Relaxed point defects in Bi4Ti3O12 (Pc)

Each is one defect in a periodic cell, named by the atoms that it adds and removes. Nearby atoms may have rearranged, and its site needn't be the most stable one. Unless it was free, the lattice is the bulk crystal's, which may come from another functional.

Ti in place of one O atom (Bi32O95Ti25, charge +5, atomic moments summing to 0.9 μB), loosely relaxed in r2SCAN:
152
Lattice="-1.7951 0 10.7789 -0.8976 -10.8207 5.3895 15.8954 0 5.407" pbc="T T T"
O 3.313 -0.133 2.157
Bi 1.735 -4.041 3.069
O 1.332 -1.694 3.456
Ti 3.665 -1.402 3.616
O 5.456 -1.13 3.809
Bi 9.138 -1.391 4.127
O -0.547 -5.642 4.675
O -0.614 -0.266 4.696
O 2.923 -5.342 4.866
O 3.237 -2.552 5.17
O 7.476 -5.286 5.42
O 7.608 -2.556 5.368
Bi 1.28 -6.807 5.762
Bi 1.329 -1.392 5.758
Bi 5.918 -6.647 5.985
O 0.914 -9.155 6.146
O 0.88 -3.692 6.145
Ti 3.21 -9.514 6.303
Ti 3.231 -4.086 6.34
O 12.136 -2.526 6.422
Bi 6.145 -1.163 6.423
O 11.5 -5.113 6.727
Bi 8.754 -3.852 6.722
O 4.964 -4.338 6.762
O 15.212 -2.535 6.935
O -1.01 -10.591 7.376
O -0.998 -5.184 7.374
O 9.567 -1.773 7.442
O 2.373 -5.518 7.534
Ti 11.445 -6.727 7.623
O 2.465 -0.125 7.554
O 9.579 -7.056 7.675
Ti 11.314 -1.304 7.689
Bi 13.39 -3.996 7.795
O 2.801 -8.319 7.868
O 2.777 -2.907 7.879
O 7.059 -2.699 8.026
O 6.78 -8.009 8.06
O 7.172 -0.027 8.068
Ti -1.383 -6.76 8.304
O 13.41 -6.387 8.26
Ti 15.389 -1.316 8.339
O 13.405 -0.885 8.272
Bi 0.864 -9.504 8.45
Bi 0.833 -4.035 8.448
O 0.483 -7.119 8.821
O 0.422 -1.669 8.827
Bi 5.384 -9.894 8.945
Ti 2.622 -6.8 9.001
Bi 5.449 -3.725 9.004
Ti 2.803 -1.371 9.029
O 11.633 -8.268 9.112
O 7.006 -5.331 9.116
O 11.681 -2.84 9.098
Ti 6.16 -6.902 9.344
O 4.415 -6.403 9.345
O 4.587 -1.233 9.291
O 10.996 -0.261 9.381
O 11.103 -5.682 9.477
Bi 8.272 -1.469 9.451
O 14.862 -8.292 9.614
O 14.794 -2.867 9.617
Bi 9.21 -6.747 9.78
O 9.127 -8.969 10.149
O -1.433 -5.624 10.053
O -1.499 -0.243 10.08
O 2.044 -10.757 10.226
O 1.907 -5.333 10.242
O 9.184 -3.637 10.23
Ti 10.896 -9.526 10.365
Ti 10.953 -3.939 10.45
Bi 12.95 -6.811 10.507
Bi 12.975 -1.307 10.478
O 2.298 -7.967 10.557
O 2.325 -2.56 10.558
O 6.624 -10.649 10.732
O 6.673 -2.753 10.762
O 6.719 0 10.8
O 12.946 -9.829 10.964
Ti 14.947 -9.494 11.033
O 6.522 -7.629 10.983
O 12.981 -4.486 10.989
Ti 14.94 -4.078 11.027
Bi 0.406 -1.397 11.133
Bi 0.377 -6.821 11.158
O -0.015 -9.213 11.538
O -0.044 -3.685 11.57
Ti 2.356 -9.511 11.718
O 11.12 -7.857 11.742
Ti 2.318 -4.099 11.714
O 11.262 -2.528 11.809
Bi 5.249 -1.301 11.788
O 10.598 -10.517 12.093
O 4.083 -9.726 12.089
Bi 7.664 -9.202 12.132
O 10.569 -5.101 12.131
O 4.032 -4.455 12.074
Bi 7.929 -3.782 12.21
O 14.427 -7.939 12.296
O 14.354 -2.542 12.321
Bi 4.733 -6.756 12.433
O -1.984 -10.574 12.778
O -1.905 -5.185 12.77
O 8.708 -1.833 12.814
O 8.619 -7.086 12.93
O 1.481 -5.538 12.908
Ti 10.387 -6.701 13.11
Ti 10.467 -1.294 13.086
Bi 12.397 -9.426 13.169
O 1.846 -8.305 13.219
Bi 12.485 -4.054 13.207
O 1.866 -2.925 13.26
O 6.191 -0.036 13.447
O 6.122 -5.476 13.472
O 6.289 -2.721 13.485
O 6.114 -8.169 13.567
O 12.54 -6.388 13.655
Ti 14.482 -1.344 13.729
O 12.489 -0.923 13.663
Bi -0.059 -9.52 13.811
O -0.418 -7.12 14.242
Ti 1.752 -6.809 14.375
Bi 4.753 -9.712 14.537
O 10.708 -8.284 14.474
Bi 4.812 -3.982 14.493
O 10.778 -2.868 14.506
O 3.626 -6.563 14.554
O 10.18 -5.671 14.825
O 10.101 -0.272 14.767
Bi 7.333 -6.864 14.869
O 13.983 -8.282 15.005
O 13.892 -2.854 15.026
O 1.112 -10.755 15.604
O 8.147 -9.057 15.626
O 8.219 -3.643 15.613
Ti 9.906 -9.49 15.758
Bi 12.008 -6.791 15.84
Ti 10 -4.052 15.786
Bi 12.051 -1.393 15.897
O 1.49 -7.963 15.955
O 5.659 -8.064 16.158
O 12.057 -9.831 16.342
Ti 14.05 -9.483 16.405
O 12.079 -4.483 16.365
Ti 14.04 -4.1 16.424
O 10.261 -7.927 17.138
O 3.131 -9.919 17.444
O 9.706 -10.548 17.484
Bi 6.77 -9.268 17.579
O 13.52 -7.943 17.698
Bi 11.6 -9.469 18.551
Ti 13.606 -6.759 19.11

Ti in place of one Bi atom (Bi31O96Ti25, charge +1), loosely relaxed in r2SCAN:
152
Lattice="-1.7951 0 10.7789 -0.8976 -10.8207 5.3895 15.8954 0 5.407" pbc="T T T"
O 3.264 -0.081 2.102
Ti -0.46 -1.314 2.877
Bi 1.713 -4.032 3.052
O 1.392 -1.673 3.462
Ti 3.663 -1.356 3.599
O 5.363 -1.015 3.921
Bi 9.008 -1.493 4.114
O -0.538 -0.184 4.605
O 2.772 -5.363 4.833
O -0.125 -5.766 4.968
O 3.238 -2.538 5.215
O 3.215 -7.827 5.286
O 7.495 -5.359 5.387
O 7.473 -2.661 5.378
Ti 1.439 -6.8 5.552
Ti -0.879 -4.099 5.637
Bi 1.256 -1.344 5.723
O 0.819 -8.499 6.163
O 0.937 -3.619 6.248
Ti 3.258 -9.439 6.331
Ti 3.139 -4.099 6.292
O 12.023 -2.535 6.348
Bi 6.034 -6.657 6.412
Bi 6.049 -1.225 6.413
O 11.563 -5.143 6.704
O 4.834 -4.483 6.661
Bi 8.548 -3.944 6.815
O 15.381 -2.555 6.933
O -0.811 -10.621 7.284
O 2.14 -5.784 7.298
O 9.511 -7.078 7.4
O -1.07 -5.179 7.434
O 9.495 -1.673 7.423
O 2.432 -0.148 7.539
Ti 11.223 -6.743 7.685
Ti 11.222 -1.355 7.66
Bi 13.313 -4.032 7.775
O 2.854 -8.423 7.995
O 2.836 -3.057 7.988
O 7.051 -8.168 8.083
O 7.051 -5.461 8.075
O 7.014 -2.75 8.057
O 7.058 -0.044 8.085
O 13.498 -1.015 8.241
O 13.505 -6.255 8.374
Bi 0.875 -9.431 8.505
Bi 0.763 -4.06 8.451
O 0.495 -1.734 8.839
O 0.38 -7.142 8.922
Ti 2.731 -6.778 8.949
Ti 2.777 -1.418 9.004
Bi 5.607 -9.589 9.118
O 11.604 -8.262 9.089
Bi 5.554 -4.2 9.069
O 11.588 -2.862 9.054
O 4.426 -6.378 9.185
O 4.469 -1.051 9.34
O 11.062 -5.679 9.387
O 11.127 -0.259 9.383
Bi 8.103 -6.869 9.507
Bi 8.095 -1.49 9.5
O 15.014 -2.965 9.615
O 14.686 -8.202 9.652
O -1.23 -0.018 10.008
O 9.063 -9.154 10.119
O -1.484 -5.65 10.104
O 9.055 -3.74 10.124
O 1.974 -10.7 10.23
O 1.982 -5.315 10.196
Ti 10.779 -9.493 10.382
Ti 10.782 -4.061 10.358
Bi 12.852 -1.355 10.416
Bi 12.791 -6.793 10.484
O 2.332 -7.911 10.594
O 2.354 -2.491 10.623
O 6.616 -10.774 10.779
O 6.591 -8.068 10.771
O 6.586 -5.379 10.764
O 6.583 -2.661 10.776
O 13.083 -4.457 10.92
O 13.03 -9.907 10.972
Ti 14.913 -9.404 11.034
Ti -1.838 -4.067 11.027
Bi 0.368 -6.787 11.145
Bi 0.37 -1.367 11.125
O -0.003 -9.116 11.509
O 0.033 -3.77 11.558
Ti 2.344 -9.459 11.715
Ti 2.33 -4.074 11.696
O 11.178 -2.548 11.742
O 11.146 -7.995 11.799
Bi 5.149 -6.651 11.826
Bi 5.153 -1.252 11.791
O 4.049 -9.768 12.013
O 4.034 -4.396 12.021
O 10.628 -10.572 12.066
O 10.677 -5.154 12.065
Bi 7.668 -9.345 12.205
Bi 7.648 -3.949 12.189
O 14.462 -2.566 12.314
O 14.212 -8.007 12.4
O -1.835 -10.665 12.693
O 8.618 -7.081 12.826
O -1.857 -5.216 12.842
O 8.619 -1.711 12.812
O 1.541 -5.52 12.961
Ti 10.343 -6.734 13.095
Bi 12.459 -4.066 13.109
Ti 10.342 -1.377 13.052
Bi 12.372 -9.428 13.167
O 1.894 -8.346 13.32
O 1.911 -2.897 13.282
O 6.139 -8.16 13.465
O 6.149 -5.474 13.471
O 6.135 -2.769 13.466
O 6.164 -0.058 13.469
Ti 14.449 -6.763 13.748
O 12.492 -6.325 13.704
Ti 14.509 -1.356 13.703
O 12.593 -0.972 13.689
Bi -0.076 -9.533 13.833
Ti -2.291 -6.787 13.775
O -0.427 -7.209 14.377
Ti 1.89 -6.773 14.397
O 10.717 -2.875 14.45
Bi 4.698 -9.584 14.511
O 10.721 -8.262 14.488
Bi 4.69 -4.18 14.491
O 3.592 -6.463 14.735
O 10.152 -5.684 14.793
O 10.204 -0.28 14.775
Bi 7.22 -6.887 14.908
O 13.846 -8.249 15.064
O 14.043 -2.837 15.052
O 8.186 -9.136 15.517
O 8.156 -3.737 15.516
O 1.024 -10.678 15.643
Ti 9.91 -9.473 15.782
Ti 9.885 -4.069 15.764
Bi 11.904 -1.386 15.845
Bi 11.967 -6.744 15.867
O 5.72 -10.782 16.164
O 5.702 -8.085 16.155
O 12.086 -9.898 16.392
Ti 14.031 -9.49 16.418
O 12.109 -4.421 16.372
O 10.279 -7.968 17.199
O 3.166 -9.75 17.36
O 9.73 -10.568 17.487
Bi 6.774 -9.352 17.594
O 13.536 -7.975 17.798
Bi 11.476 -9.478 18.563

Bi in place of one O atom (Bi33O95Ti24, charge +1), loosely relaxed in r2SCAN:
152
Lattice="-1.7951 0 10.7789 -0.8976 -10.8207 5.3895 15.8954 0 5.407" pbc="T T T"
O 3.424 -0.052 2.221
Bi 1.697 -3.95 3.093
O 1.331 -1.564 3.463
Ti 3.78 -1.339 3.672
O 5.501 -1.165 3.959
Bi 9.192 -1.595 4.131
O -0.467 -5.578 4.648
O -0.601 -0.207 4.686
O 2.819 -5.312 4.886
O 3.195 -2.503 5.192
O 7.568 -2.714 5.403
O 7.758 -0.074 5.5
Bi 1.319 -1.292 5.735
Bi 1.276 -6.804 5.75
O 0.865 -3.577 6.142
O 0.876 -9.173 6.202
Bi 6.157 -6.649 6.314
Ti 3.193 -4.036 6.343
Ti 3.334 -9.459 6.381
O 12.068 -2.546 6.364
Bi 6.219 -1.3 6.453
O 4.908 -4.336 6.601
O 11.56 -5.131 6.694
Bi 8.666 -4.012 6.823
O 15.267 -2.531 6.937
O -0.992 -5.197 7.345
O -1.069 -10.547 7.396
O 9.551 -7.049 7.38
O 9.54 -1.701 7.466
O 2.196 -5.412 7.562
O 2.539 -0.042 7.598
Ti 11.263 -6.746 7.673
Ti 11.269 -1.338 7.667
Bi 13.292 -4.026 7.753
O 2.785 -8.165 7.944
O 2.765 -2.851 7.907
O 7.148 -5.434 8.03
O 7.234 -8.247 8.117
O 7.127 -2.731 8.061
O 7.154 -0.05 8.12
O 13.461 -6.347 8.264
Ti 15.339 -1.337 8.327
O 13.406 -0.957 8.259
Bi 0.805 -9.575 8.435
Bi 0.675 -3.814 8.374
O 0.329 -7.278 8.667
Bi 4.588 -7.076 8.9
O 0.446 -1.509 8.866
Bi 5.668 -4.076 9.049
Ti 2.876 -1.321 9.041
O 11.608 -8.268 9.06
Ti 2.012 -6.6 9.09
O 11.628 -2.873 9.063
Bi 5.841 -9.753 9.187
O 4.592 -1.125 9.342
O 11.083 -5.683 9.383
O 11.077 -0.294 9.395
Bi 8.18 -6.905 9.545
Bi 8.24 -1.486 9.522
O 14.85 -8.25 9.644
O 14.849 -2.842 9.607
O -1.364 -5.619 10.057
O 9.083 -3.754 10.084
O -1.525 -0.223 10.089
O 9.104 -9.117 10.154
O 2.093 -10.708 10.288
O 1.714 -5.224 10.29
Ti 10.821 -9.503 10.369
Ti 10.812 -4.078 10.359
Bi 12.846 -1.36 10.442
Bi 12.828 -6.785 10.462
O 2.324 -2.478 10.605
O 2.049 -7.853 10.655
O 6.487 -5.497 10.657
O 6.641 -2.714 10.758
O 12.948 -9.877 10.934
O 6.715 -8.14 10.878
O 13.007 -4.439 10.944
Ti 14.897 -9.473 11.031
Ti 14.926 -4.058 10.994
Bi 0.424 -1.312 11.142
Bi 0.165 -6.822 11.541
O -0.076 -9.187 11.626
O -0.034 -3.569 11.614
Ti 2.374 -9.412 11.726
O 11.192 -2.547 11.741
O 11.186 -7.943 11.761
Ti 2.297 -4.014 11.753
Bi 5.28 -1.274 11.833
O 4.102 -9.526 11.997
Bi 5.184 -6.846 11.974
O 10.607 -10.55 12.075
O 10.647 -5.123 12.077
O 3.976 -4.391 12.061
Bi 7.688 -4.035 12.163
Bi 7.836 -9.389 12.272
O 14.26 -7.942 12.283
O 14.437 -2.534 12.361
O -1.774 -5.224 12.744
O -2.016 -10.538 12.787
O 8.653 -7.068 12.81
O 8.675 -1.856 12.792
O 1.416 -5.487 12.973
Ti 10.369 -1.371 13.05
Bi 12.426 -9.439 13.147
Ti 10.377 -6.734 13.061
Bi 12.424 -4.014 13.138
O 1.812 -8.258 13.299
O 1.891 -2.881 13.32
O 6.427 -0.158 13.43
O 6.242 -8.197 13.534
O 6.234 -5.493 13.46
O 6.231 -2.818 13.462
O 12.495 -0.971 13.649
Ti 14.404 -6.733 13.698
O 12.514 -6.32 13.665
Ti 14.434 -1.28 13.728
Bi -0.043 -9.519 13.881
O -0.456 -7.187 14.226
O 10.737 -8.272 14.45
Ti 1.88 -6.747 14.459
Bi 4.778 -4.177 14.476
O 10.747 -2.884 14.457
Bi 4.823 -9.604 14.566
O 3.604 -6.439 14.645
O 10.181 -5.7 14.785
O 10.142 -0.296 14.763
Bi 7.349 -6.887 14.922
O 13.878 -8.262 15.015
O 13.984 -2.862 15.007
O 8.221 -9.144 15.448
O 8.214 -3.781 15.484
O 1.21 -10.68 15.692
Ti 9.93 -9.488 15.741
Ti 9.944 -4.097 15.748
Bi 11.952 -6.797 15.868
Bi 11.956 -1.365 15.853
O 1.491 -7.891 16.035
O 5.87 -5.352 16.102
O 5.819 -10.809 16.184
O 5.82 -8.13 16.165
O 12.042 -9.86 16.356
Ti 13.985 -9.486 16.418
O 12.125 -4.461 16.356
Ti 14.058 -4.069 16.401
O 10.273 -7.959 17.149
O 9.703 -10.56 17.474
O 3.235 -9.77 17.483
Bi 6.905 -9.377 17.624
O 13.503 -7.895 17.677
Bi 11.476 -9.476 18.536
Ti 13.562 -6.748 19.127

Bi in place of one O atom (Bi33O95Ti24, charge +3), loosely relaxed in r2SCAN:
152
Lattice="-1.7951 0 10.7789 -0.8976 -10.8207 5.3895 15.8954 0 5.407" pbc="T T T"
O 3.248 -0.094 2.172
Bi 1.696 -4.032 3.061
O 1.336 -1.698 3.454
Ti 3.679 -1.297 3.615
O 5.378 -0.957 3.891
Bi 9.062 -1.449 4.138
O -0.562 -5.544 4.57
O -0.466 -0.105 4.579
O 2.88 -5.278 4.923
O 3.287 -2.33 5.249
O 3.108 -7.898 5.335
O 7.549 -2.629 5.399
Bi 0.959 -6.863 5.638
Bi 1.148 -1.24 5.699
O 0.888 -9.137 6.168
Ti 3.115 -3.814 6.236
O 0.978 -3.747 6.207
Ti 3.17 -9.568 6.351
Bi 6.616 -6.691 6.367
O 12.099 -2.54 6.367
Bi 6.092 -1.247 6.449
O 11.5 -5.121 6.667
O 4.793 -4.341 6.721
Bi 8.729 -3.84 6.819
O 15.237 -2.599 6.952
Bi 3.751 -6.46 7.117
O -1.012 -10.664 7.274
O 9.494 -7.08 7.342
O -0.944 -5.246 7.317
O 9.542 -1.615 7.36
Ti 11.202 -6.756 7.622
O 2.341 -0.181 7.591
Bi 13.228 -4.04 7.747
Ti 11.268 -1.314 7.65
O 2.763 -3.014 7.997
O 2.759 -8.368 8.116
O 7.165 -8.204 8.07
O 7.093 -2.705 8.085
O 7.107 -0.042 8.093
O 13.412 -6.4 8.218
O 7.199 -5.393 8.153
Ti 15.36 -1.359 8.303
O 13.442 -0.941 8.277
Bi 0.703 -9.471 8.435
Bi 0.753 -3.993 8.481
O 0.405 -1.813 8.899
O 11.569 -8.268 9.014
O 0.498 -7.129 9.015
O 11.601 -2.862 9.033
Bi 5.627 -9.583 9.08
Bi 5.699 -4.111 9.13
Ti 2.79 -1.403 9.073
O 4.492 -1.084 9.338
O 4.252 -6.409 9.395
O 11.084 -5.679 9.352
O 11.114 -0.3 9.371
Ti 2.492 -6.927 9.522
Bi 8.157 -1.429 9.54
Bi 8.174 -6.872 9.569
O 14.94 -8.195 9.681
O 14.894 -2.783 9.687
O -1.437 -5.576 10.024
O -1.412 -0.187 9.98
O 9.072 -9.188 10.104
O 9.075 -3.731 10.108
O 1.878 -10.642 10.274
Ti 10.799 -9.484 10.335
O 1.855 -5.286 10.336
Ti 10.79 -4.059 10.341
Bi 12.793 -6.752 10.414
Bi 12.828 -1.356 10.443
O 6.627 -8.061 10.742
O 2.322 -2.504 10.663
O 6.609 -10.763 10.772
O 6.667 -5.383 10.778
O 6.633 -2.681 10.777
O 6.655 -0.016 10.8
O 12.999 -9.814 10.905
O 13.014 -4.443 10.929
Ti 14.916 -9.519 10.995
O 2.363 -7.877 11.014
Ti 14.93 -4.044 11.028
Bi 0.336 -1.416 11.154
Bi 0.09 -6.698 11.342
O -0.033 -9.061 11.641
O -0.053 -3.679 11.586
O 11.174 -7.95 11.711
O 11.164 -2.555 11.735
Bi 5.211 -6.659 11.83
Ti 2.35 -4.059 11.789
Bi 5.176 -1.274 11.822
Ti 2.298 -9.58 11.886
O 10.661 -5.146 12.041
O 10.678 -10.537 12.061
O 4.01 -9.881 12.128
O 4.051 -4.362 12.067
Bi 7.699 -9.387 12.169
Bi 7.724 -3.951 12.205
O 14.507 -7.981 12.361
O 14.42 -2.614 12.356
O -1.831 -10.691 12.67
O 8.653 -7.09 12.732
O -1.824 -5.264 12.681
O 8.629 -1.656 12.78
Ti 10.379 -6.751 13.005
O 1.499 -5.533 12.992
Ti 10.352 -1.353 13.036
Bi 12.415 -9.457 13.115
Bi 12.408 -4.05 13.116
O 6.18 -8.16 13.407
O 6.25 -5.475 13.434
O 1.876 -2.909 13.356
O 1.882 -8.437 13.52
O 6.199 -2.752 13.479
O 6.194 -0.047 13.454
O 12.567 -6.378 13.618
O 12.54 -0.948 13.609
Ti 14.486 -6.75 13.726
Ti 14.451 -1.331 13.695
Bi -0.112 -9.449 13.899
O -0.471 -7.112 14.231
O 10.734 -8.277 14.402
O 10.751 -2.854 14.429
Bi 4.768 -9.571 14.507
Ti 1.891 -6.761 14.469
Bi 4.834 -4.177 14.521
O 10.17 -5.684 14.729
O 10.196 -0.273 14.745
Bi 7.416 -6.932 14.783
O 3.596 -6.5 14.794
O 13.962 -8.225 15.038
O 13.888 -2.834 15.033
O 8.226 -9.241 15.356
O 8.241 -3.607 15.501
O 1.067 -10.749 15.652
Ti 9.922 -9.491 15.699
Ti 9.936 -4.066 15.724
Bi 11.919 -6.782 15.806
Bi 11.937 -1.357 15.81
O 6.082 -5.265 16.049
O 5.952 -8.232 16.064
O 12.102 -9.867 16.338
O 12.057 -4.473 16.343
Ti 14.021 -9.452 16.42
Ti 13.972 -4.042 16.41
O 10.238 -7.96 17.093
O 9.737 -10.547 17.446
O 3.093 -9.806 17.439
Bi 6.877 -9.479 17.628
O 13.49 -7.962 17.691
Bi 11.426 -9.461 18.502
Ti 13.509 -6.748 19.067

Bi in place of one O atom (Bi33O95Ti24, charge +5), loosely relaxed in r2SCAN:
152
Lattice="-1.7951 0 10.7789 -0.8976 -10.8207 5.3895 15.8954 0 5.407" pbc="T T T"
O 3.311 -0.118 2.169
Bi 1.666 -4.027 3.057
O 1.334 -1.614 3.459
Ti 3.665 -1.395 3.62
O 5.451 -1.153 3.837
Bi 9.191 -1.493 4.098
O -0.521 -5.621 4.644
O -0.565 -0.203 4.646
O 2.815 -5.333 4.854
O 3.191 -2.513 5.178
O 7.58 -5.292 5.411
O 7.624 -2.593 5.395
Bi 1.232 -6.806 5.704
Bi 1.284 -1.367 5.748
Bi 6.028 -6.518 6.131
O 0.894 -9.161 6.152
O 0.885 -3.7 6.193
Ti 3.241 -9.498 6.308
Ti 3.233 -4.073 6.285
O 4.966 -4.304 6.45
O 12.123 -2.549 6.389
Bi 6.164 -1.193 6.473
O 11.525 -5.135 6.712
Bi 8.759 -3.857 6.775
O 15.275 -2.58 6.937
O -1.026 -10.629 7.332
O -0.98 -5.212 7.359
O 9.565 -1.741 7.434
O 9.585 -7.131 7.497
Ti 11.422 -6.731 7.645
O 2.524 -5.536 7.6
O 2.455 -0.098 7.561
Ti 11.314 -1.326 7.658
Bi 13.355 -3.999 7.778
O 2.838 -8.326 7.915
O 2.809 -2.901 7.89
O 7.14 -2.655 8.056
O 6.789 -5.43 8.248
O 13.393 -6.363 8.264
Ti 15.347 -1.363 8.331
O 13.409 -0.965 8.257
Bi 0.755 -9.659 8.399
O 7.056 -8.08 8.353
Bi 0.845 -3.982 8.438
O 0.496 -7.143 8.801
O 0.439 -1.702 8.826
Ti 2.3 -6.881 8.933
Ti 2.823 -1.348 8.999
Bi 5.541 -9.946 9.05
O 11.653 -8.307 9.082
Bi 5.565 -3.689 9.082
O 11.641 -2.898 9.072
Bi 5.541 -6.84 9.3
O 4.575 -1.15 9.279
O 10.989 -5.757 9.433
O 11.032 -0.294 9.383
Bi 8.74 -6.906 9.452
Bi 8.316 -1.411 9.475
O 14.831 -8.274 9.621
O 14.856 -2.865 9.625
O -1.38 -5.648 10.046
O -1.482 -0.231 10.034
O 9.134 -8.963 10.13
O 9.094 -3.695 10.127
O 2.027 -10.733 10.252
O 2.025 -5.354 10.286
Ti 10.881 -9.52 10.357
Ti 10.826 -4.067 10.374
Bi 12.857 -6.811 10.499
Bi 12.869 -1.371 10.463
O 2.387 -7.908 10.612
O 2.348 -2.53 10.578
O 6.666 -2.648 10.718
O 6.681 -10.755 10.757
O 5.993 -5.315 10.768
O 12.949 -9.867 10.943
O 12.985 -4.488 10.946
Ti 14.927 -9.499 11.003
O 6.329 -7.913 10.989
Ti 14.927 -4.093 11.029
Bi 0.39 -1.399 11.102
Bi 0.364 -6.78 11.293
O -0.005 -3.708 11.546
O -0.02 -9.125 11.566
Ti 2.382 -9.488 11.701
Ti 2.294 -4.06 11.722
O 11.178 -7.935 11.783
O 11.199 -2.552 11.755
Bi 5.211 -1.25 11.782
O 10.61 -10.547 12.073
O 4.072 -9.792 12.082
O 10.601 -5.125 12.097
Bi 7.711 -3.928 12.148
Bi 7.633 -9.202 12.169
O 14.384 -7.967 12.308
O 3.945 -4.319 12.274
O 14.361 -2.56 12.308
Bi 4.925 -6.58 12.367
O -1.931 -10.606 12.742
O -1.853 -5.244 12.73
O 8.666 -1.877 12.798
O 8.606 -7.064 12.877
O 1.433 -5.528 12.967
Ti 10.39 -1.357 13.049
Ti 10.351 -6.731 13.076
Bi 12.421 -4.037 13.137
Bi 12.4 -9.438 13.151
O 1.879 -8.283 13.275
O 1.809 -2.896 13.291
O 6.232 -0.102 13.431
O 6.273 -10.808 13.471
O 6.239 -2.745 13.459
O 6.158 -8.113 13.617
O 12.544 -6.37 13.641
O 6.196 -5.405 13.6
O 12.502 -0.974 13.636
Ti 14.425 -6.745 13.699
Ti 14.464 -1.35 13.699
Bi -0.075 -9.506 13.813
O -0.461 -7.17 14.245
Ti 1.834 -6.793 14.421
Bi 4.765 -9.616 14.544
O 10.707 -8.291 14.463
O 10.75 -2.88 14.471
Bi 4.76 -3.949 14.575
O 3.597 -6.434 14.706
O 10.182 -5.688 14.796
O 10.119 -0.293 14.763
O 13.953 -8.266 15.004
Bi 7.335 -6.843 14.968
O 13.937 -2.87 15.01
O 1.122 -10.747 15.634
O 8.168 -9.122 15.61
O 8.221 -3.684 15.603
Ti 9.93 -9.504 15.753
Bi 11.984 -6.807 15.847
Ti 9.993 -4.079 15.758
Bi 12.011 -1.384 15.847
O 1.471 -7.929 15.996
O 5.791 -10.787 16.164
O 5.715 -8.039 16.224
O 12.057 -9.871 16.333
O 12.095 -4.487 16.345
Ti 14.029 -9.487 16.395
Ti 14.044 -4.106 16.386
O 10.289 -7.951 17.147
O 3.149 -9.877 17.439
O 9.699 -10.571 17.474
Bi 6.84 -9.336 17.545
O 13.463 -7.957 17.695
Bi 11.544 -9.498 18.54
Ti 13.562 -6.772 19.102
